Relaxed structures: Pnnm RuP2(101) on R3m CsGeI3(11-20)

3 cells of RuP2(101) on 2 of CsGeI3(11-20), with [010] along [1-10-1]; the film is strained by +1.5% and −3.7% in the plane and +0.3% along its normal. The learned potential PET-MAD placed the film on the substrate, for up to three pairs of terminations. DFT then relaxed up to 6 Å on each side of the interface, with the rest of the substrate held and the rest of the film rigid, and the same atoms of each slab alone.

The interface (12 Cs, 12 Ge, 36 I, 108 P and 54 Ru atoms), relaxed in r2SCAN+rVV10:
222
Lattice="5.9553 0 0 0.4661 17.0018 0 0 0 61.44" pbc="T T F"
I 3.173 2.799 6.934
I 3.406 11.3 6.934
Ge 3.184 0.594 8.525
Ge 3.417 9.095 8.525
I 5.899 0.033 8.61
I 6.132 8.534 8.61
Cs 0.163 4.217 9.088
Cs 0.396 12.718 9.088
I 3.145 6.309 10.839
I 3.378 14.809 10.839
I 3.036 1.965 10.905
I 3.269 10.466 10.905
I 6.019 4.215 12.946
Ge 3.276 4.501 12.946
Cs 6.187 8.499 12.946
I 6.252 12.716 12.946
Ge 3.51 13.002 12.946
Cs 6.42 16.999 12.946
I 3.01 2.07 15.05
I 3.126 6.321 15.012
I 3.243 10.571 15.05
I 3.359 14.822 15.012
Ge 3.16 0.25 17.116
Cs 6.07 4.248 17.116
I 6.135 8.465 17.116
Ge 3.393 8.751 17.116
Cs 6.303 12.749 17.116
I 6.369 16.966 17.116
I 3.01 2.07 19.181
I 3.126 6.321 19.219
I 3.243 10.571 19.181
I 3.359 14.822 19.219
I 6.019 4.215 21.285
Ge 3.276 4.501 21.285
Cs 6.187 8.499 21.285
I 6.252 12.716 21.285
Ge 3.51 13.002 21.285
Cs 6.42 16.999 21.285
I 3.01 2.07 23.389
I 3.126 6.321 23.351
I 3.243 10.571 23.389
I 3.359 14.822 23.351
Ge 3.16 0.25 25.455
Cs 6.07 4.248 25.455
I 6.135 8.465 25.455
Ge 3.393 8.751 25.455
Cs 6.303 12.749 25.455
I 6.369 16.966 25.455
I 3.007 2.242 27.432
I 3.557 10.703 27.453
I 3.226 14.819 27.58
Cs 5.98 16.853 29.049
I 1.504 5.614 29.439
Cs 1.061 9.976 30.047
Ge 2.055 14.154 31.133
I 4.51 3.011 31.308
I 4.316 7.892 31.299
I 4.659 13.31 31.31
I 2.877 16.805 31.286
Ge 2.899 5.343 31.701
P 1.59 14.303 33.49
P 1.289 3.012 33.562
P 1.407 8.703 33.561
P 5.685 0.18 33.791
P 5.871 5.836 33.787
P 6.023 11.479 33.822
Ru 5.006 2.317 33.965
Ru 5.136 7.951 33.98
Ru 5.292 13.603 34.03
Ru 2.032 5.131 34.056
Ru 2.139 10.758 34.108
Ru 2.332 16.498 34.053
P 2.76 1.619 34.312
P 2.881 7.291 34.322
P 4.377 10.09 34.286
P 3.052 12.895 34.33
P 4.554 15.764 34.321
P 4.266 4.461 34.399
P 5.736 1.58 36.09
P 1.31 4.413 36.116
P 5.882 7.252 36.084
P 1.447 10.093 36.133
P 6.052 12.917 36.098
P 1.626 15.751 36.08
Ru 1.983 0.928 36.523
Ru 5.03 3.745 36.505
Ru 2.128 6.597 36.522
Ru 5.173 9.422 36.489
Ru 2.301 12.255 36.541
Ru 5.34 15.091 36.488
P 4.174 0.247 36.942
P 2.816 3.053 36.94
P 2.958 8.734 36.938
P 3.122 14.395 36.919
P 4.322 5.923 36.955
P 4.486 11.59 36.955
P 1.209 0.167 38.618
P 5.777 2.993 38.628
P 1.364 5.834 38.618
P 5.932 8.66 38.628
P 1.52 11.501 38.618
P 6.088 14.328 38.628
Ru 2.029 2.32 39.041
Ru 5.081 5.154 39.04
Ru 2.184 7.987 39.041
Ru 5.237 10.821 39.04
Ru 2.339 13.654 39.041
Ru 5.392 16.488 39.04
P 4.233 1.643 39.452
P 2.849 4.471 39.464
P 4.388 7.311 39.452
P 3.005 10.138 39.464
P 4.544 12.978 39.452
P 3.16 15.805 39.464
P 1.247 1.542 41.141
P 1.402 7.209 41.141
P 1.557 12.876 41.141
P 5.815 4.368 41.151
P 5.97 10.035 41.151
P 6.125 15.703 41.151
Ru 4.963 0.861 41.563
Ru 2.066 3.694 41.564
Ru 5.119 6.529 41.563
Ru 2.221 9.362 41.564
Ru 5.274 12.196 41.563
Ru 2.377 15.029 41.564
P 2.732 0.178 41.987
P 4.271 3.018 41.975
P 2.887 5.845 41.987
P 4.426 8.685 41.975
P 3.042 11.513 41.987
P 4.582 14.353 41.975
P 5.697 0.075 43.674
P 1.284 2.916 43.663
P 5.852 5.743 43.674
P 1.44 8.584 43.663
P 6.008 11.41 43.674
P 1.595 14.251 43.663
Ru 5.001 2.236 44.086
Ru 2.104 5.069 44.087
Ru 5.157 7.904 44.086
Ru 2.259 10.736 44.087
Ru 5.312 13.571 44.086
Ru 2.415 16.404 44.087
P 2.77 1.553 44.51
P 4.308 4.393 44.498
P 2.925 7.22 44.51
P 4.464 10.06 44.498
P 3.08 12.887 44.51
P 4.619 15.727 44.498
P 5.735 1.45 46.197
P 1.322 4.291 46.186
P 5.89 7.118 46.197
P 1.477 9.959 46.186
P 6.045 12.785 46.197
P 1.633 15.626 46.186
Ru 1.986 0.777 46.609
Ru 5.039 3.611 46.609
Ru 2.141 6.444 46.609
Ru 5.194 9.278 46.609
Ru 2.297 12.111 46.609
Ru 5.35 14.946 46.609
P 4.191 0.101 47.021
P 2.807 2.928 47.033
P 4.346 5.768 47.021
P 2.962 8.595 47.033
P 4.501 11.435 47.021
P 3.118 14.262 47.033
P 1.204 -0.001 48.709
P 5.772 2.825 48.719
P 1.36 5.666 48.709
P 5.928 8.492 48.719
P 1.515 11.333 48.709
P 6.083 14.16 48.719
Ru 2.024 2.152 49.132
Ru 5.077 4.986 49.131
Ru 2.179 7.819 49.132
Ru 5.232 10.653 49.131
Ru 2.335 13.486 49.132
Ru 5.387 16.32 49.131
P 4.228 1.475 49.543
P 4.384 7.143 49.543
P 4.539 12.81 49.543
P 2.845 4.303 49.555
P 3 9.97 49.555
P 3.156 15.637 49.555
P 1.238 1.429 51.227
P 5.832 4.246 51.238
P 1.394 7.096 51.227
P 5.987 9.914 51.238
P 1.549 12.763 51.227
P 6.143 15.581 51.238
Ru 4.978 0.733 51.622
Ru 2.068 3.565 51.626
Ru 5.133 6.4 51.622
Ru 2.223 9.232 51.626
Ru 5.289 12.067 51.622
Ru 2.379 14.9 51.626
P 2.739 0.056 52.052
P 4.283 2.907 52.052
P 2.894 5.723 52.052
P 4.438 8.574 52.052
P 3.05 11.39 52.052
P 4.594 14.241 52.052
P 1.272 2.932 53.94
P 1.427 8.599 53.94
P 1.583 14.267 53.94
P 5.741 0.079 53.963
P 5.896 5.746 53.963
P 6.052 11.414 53.963
Ru 4.952 2.232 54.058
Ru 2.192 5.067 54.057
Ru 5.107 7.899 54.058
Ru 2.348 10.734 54.057
Ru 5.263 13.566 54.058
Ru 2.503 16.402 54.057
P 2.822 1.493 54.491
P 4.304 4.344 54.526
P 2.977 7.16 54.491
P 4.459 10.012 54.526
P 3.133 12.827 54.491
P 4.614 15.679 54.526

The strained slab of Pnnm RuP2(101) alone (108 P and 54 Ru atoms), relaxed in r2SCAN+rVV10:
162
Lattice="5.9553 0 0 0.4661 17.0018 0 0 0 34.56" pbc="T T F"
P 5.706 0.022 6.821
P 1.235 2.865 6.83
P 5.861 5.689 6.821
P 1.391 8.532 6.83
P 6.016 11.357 6.821
P 1.546 14.2 6.83
Ru 5.048 2.138 7.221
Ru 2.018 4.955 7.237
Ru 5.203 7.805 7.221
Ru 2.174 10.622 7.237
Ru 5.359 13.473 7.221
Ru 2.329 16.29 7.237
P 2.771 1.453 7.462
P 4.283 4.321 7.468
P 2.926 7.12 7.462
P 4.439 9.988 7.468
P 3.081 12.788 7.462
P 4.594 15.655 7.468
P 5.74 1.538 9.277
P 1.297 4.381 9.287
P 5.895 7.205 9.277
P 1.452 10.048 9.287
P 6.051 12.872 9.277
P 1.608 15.715 9.287
Ru 1.988 0.881 9.706
Ru 5.029 3.716 9.71
Ru 2.144 6.548 9.706
Ru 5.184 9.383 9.71
Ru 2.299 12.215 9.706
Ru 5.34 15.05 9.71
P 4.186 0.214 10.127
P 2.812 3.024 10.125
P 4.341 5.881 10.127
P 2.967 8.691 10.125
P 4.497 11.549 10.127
P 3.122 14.358 10.125
P 1.215 0.125 11.804
P 5.783 2.951 11.814
P 1.37 5.792 11.804
P 5.939 8.618 11.814
P 1.526 11.459 11.804
P 6.094 14.285 11.814
Ru 2.035 2.277 12.227
Ru 5.087 5.112 12.226
Ru 2.19 7.945 12.227
Ru 5.243 10.779 12.226
Ru 2.345 13.612 12.227
Ru 5.398 16.446 12.226
P 4.239 1.601 12.638
P 4.394 7.268 12.638
P 4.55 12.936 12.638
P 2.856 4.428 12.65
P 3.011 10.096 12.65
P 3.166 15.763 12.65
P 1.253 1.499 14.327
P 5.821 4.326 14.337
P 1.408 7.167 14.327
P 5.976 9.993 14.337
P 1.564 12.834 14.327
P 6.132 15.66 14.337
Ru 4.97 0.819 14.749
Ru 2.072 3.652 14.75
Ru 5.125 6.486 14.749
Ru 2.228 9.319 14.75
Ru 5.28 12.154 14.749
Ru 2.383 14.987 14.75
P 2.738 0.136 15.173
P 4.277 2.976 15.161
P 2.893 5.803 15.173
P 4.432 8.643 15.161
P 3.049 11.47 15.173
P 4.588 14.31 15.161
P 1.29 2.874 16.849
P 1.446 8.542 16.849
P 1.601 14.209 16.849
P 5.703 0.033 16.86
P 5.859 5.701 16.86
P 6.014 11.368 16.86
Ru 5.007 2.194 17.272
Ru 2.11 5.027 17.272
Ru 5.163 7.861 17.272
Ru 2.265 10.694 17.272
Ru 5.318 13.528 17.272
Ru 2.421 16.362 17.272
P 2.776 1.511 17.696
P 4.314 4.351 17.684
P 2.931 7.178 17.696
P 4.47 10.018 17.684
P 3.086 12.845 17.696
P 4.625 15.685 17.684
P 5.741 1.408 19.382
P 1.328 4.249 19.372
P 5.896 7.075 19.382
P 1.484 9.916 19.372
P 6.052 12.743 19.382
P 1.639 15.584 19.372
Ru 1.992 0.735 19.795
Ru 5.045 3.569 19.794
Ru 2.148 6.402 19.795
Ru 5.2 9.236 19.794
Ru 2.303 12.069 19.795
Ru 5.356 14.903 19.794
P 4.197 0.058 20.206
P 2.813 2.886 20.218
P 4.352 5.726 20.206
P 2.969 8.553 20.218
P 4.508 11.393 20.206
P 3.124 14.22 20.218
P 5.779 2.783 21.905
P 1.366 5.624 21.895
P 5.934 8.45 21.905
P 1.521 11.291 21.895
P 6.089 14.117 21.905
P 1.677 16.959 21.895
Ru 2.03 2.11 22.318
Ru 5.083 4.944 22.317
Ru 2.185 7.777 22.318
Ru 5.238 10.611 22.317
Ru 2.341 13.444 22.318
Ru 5.394 16.278 22.317
P 4.234 1.433 22.729
P 2.851 4.26 22.741
P 4.39 7.1 22.729
P 3.006 9.928 22.741
P 4.545 12.768 22.729
P 3.162 15.595 22.741
P 1.245 1.387 24.413
P 5.838 4.204 24.424
P 1.4 7.054 24.413
P 5.993 9.871 24.424
P 1.555 12.721 24.413
P 6.149 15.539 24.424
Ru 4.984 0.691 24.808
Ru 2.074 3.523 24.812
Ru 5.139 6.358 24.808
Ru 2.229 9.19 24.812
Ru 5.295 12.025 24.808
Ru 2.385 14.858 24.812
P 2.745 0.014 25.238
P 4.289 2.865 25.238
P 2.901 5.681 25.238
P 4.444 8.532 25.238
P 3.056 11.348 25.238
P 4.6 14.199 25.238
P 5.747 0.037 27.148
P 1.278 2.89 27.126
P 5.902 5.704 27.148
P 1.433 8.557 27.126
P 6.058 11.371 27.148
P 1.589 14.224 27.126
Ru 4.958 2.19 27.244
Ru 2.198 5.025 27.243
Ru 5.114 7.857 27.244
Ru 2.354 10.692 27.243
Ru 5.269 13.524 27.244
Ru 2.509 16.359 27.243
P 2.828 1.451 27.677
P 4.31 4.302 27.712
P 2.983 7.118 27.677
P 4.465 9.97 27.712
P 3.139 12.785 27.677
P 4.62 15.637 27.712
